Relaxed structures: In0.9375Al0.0625As0.875Sb0.125/In0.8125Al0.1875As0.4375Sb0.5625 on GaSb(001)

Each layer is strained to the substrate's lattice, and an alloy is one quasirandom cell.

Bulk In0.8125Al0.1875As0.4375Sb0.5625, strained in its (001) plane (3 Al, 7 As, 13 In and 9 Sb atoms), relaxed in r2SCAN+rVV10:
32
Lattice="8.6394 0 0 0 8.6394 0 0 0 12.8155" pbc="T T T"
In 0.068 4.363 0.67
In 0.001 8.59 0.775
In 4.234 4.402 0.863
In 4.351 8.55 0.965
As 2.093 4.363 2.349
Sb 6.53 4.428 2.443
As 6.552 8.501 2.434
As 2.12 8.604 2.352
In 2.144 2.165 3.803
In 6.485 2.039 3.922
In 2.065 6.486 3.914
Al 6.605 6.594 3.999
Sb 4.388 6.521 5.476
As 8.578 6.537 5.47
Sb 0.039 2.131 5.594
Sb 4.272 2.116 5.608
In 8.621 4.463 7.081
In 4.333 4.369 7.23
In 0.071 8.516 7.208
In 4.206 8.577 7.351
Sb 2.101 4.421 8.887
Sb 6.537 4.426 8.915
As 2.084 8.509 8.909
Sb 6.514 8.548 8.916
In 2.066 2.052 10.413
Al 2.044 6.58 10.432
In 6.585 2.166 10.528
Al 6.602 6.49 10.548
As 0.037 6.515 11.909
Sb 4.292 6.517 11.886
As 0.037 2.125 12.091
Sb 4.299 2.125 12.106

A superlattice of the two layers (5 Al, 33 As, 43 In and 15 Sb atoms), relaxed in r2SCAN:
96
Lattice="8.6394 0 0 0 8.6394 0 0 0 37.5779" pbc="T T T"
In 0.008 8.549 0.749
In 4.333 4.354 0.797
In 8.612 4.423 0.792
In 4.287 8.613 0.791
As 6.479 8.623 2.248
As 2.162 4.366 2.316
As 2.138 8.602 2.307
As 6.465 4.349 2.35
In 6.478 2.117 3.784
In 2.155 2.152 3.795
In 6.445 6.535 3.842
In 2.183 6.495 3.886
As 4.328 2.037 5.328
As 8.625 2.144 5.306
As 8.615 6.504 5.334
As 4.334 6.6 5.431
In 4.392 4.283 6.746
Al 4.324 0.036 6.826
In 8.541 4.318 6.79
In 8.638 0.01 6.871
As 2.285 0.04 8.268
As 6.358 0.029 8.267
Sb 2.166 4.302 8.38
As 6.448 4.292 8.367
In 6.374 6.506 9.802
In 6.453 2.13 9.896
In 2.284 6.613 9.896
In 2.182 2.046 9.99
As 8.614 2.111 11.446
Sb 8.624 6.512 11.447
As 4.344 2.136 11.488
As 4.355 6.496 11.493
In 4.356 0.002 13.029
In 0.011 4.217 13.035
In 4.319 4.307 12.995
In 8.608 0.086 13.112
As 2.185 0.026 14.54
As 6.473 4.286 14.541
As 6.458 0.021 14.615
As 2.177 4.277 14.555
In 2.16 6.486 16.022
In 2.206 2.135 16.12
In 6.446 2.173 16.129
In 6.487 6.454 16.057
As 0.005 2.136 17.596
As 0.017 6.479 17.559
As 4.311 6.477 17.553
As 4.328 2.145 17.695
In 0.045 4.317 19.069
In 4.273 4.365 19.12
In 8.636 8.615 19.124
In 4.346 8.574 19.169
As 2.142 4.343 20.643
As 2.155 8.618 20.636
As 6.51 8.512 20.725
Sb 6.499 4.408 20.799
In 2.179 2.162 22.115
In 2.091 6.484 22.193
In 6.462 2.016 22.258
Al 6.59 6.606 22.298
As 8.588 6.54 23.747
Sb 4.39 6.525 23.795
Sb 0.049 2.127 23.884
Sb 4.269 2.111 23.957
In 8.624 4.465 25.374
In 0.072 8.515 25.505
In 4.336 4.376 25.554
In 4.2 8.566 25.679
Sb 2.096 4.426 27.199
Sb 6.548 4.428 27.228
As 2.075 8.51 27.222
Sb 6.52 8.549 27.226
In 2.072 2.052 28.73
Al 2.042 6.585 28.743
In 6.587 2.166 28.846
Al 6.606 6.494 28.859
As 0.04 6.523 30.216
Sb 4.292 6.528 30.196
As 0.042 2.12 30.405
Sb 4.3 2.122 30.439
In 0.076 4.368 31.781
In 0.002 8.586 31.914
In 4.222 4.416 31.992
In 4.352 8.542 32.122
As 2.081 4.386 33.481
Sb 6.54 4.452 33.538
As 2.109 8.591 33.509
As 6.564 8.494 33.591
In 2.126 2.179 34.92
In 6.505 2.075 35.018
In 2.025 6.481 35.098
Al 6.63 6.568 35.151
Sb 4.396 6.489 36.593
Sb 0.028 2.174 36.731
Sb 4.285 2.161 36.67
As 8.555 6.483 36.692
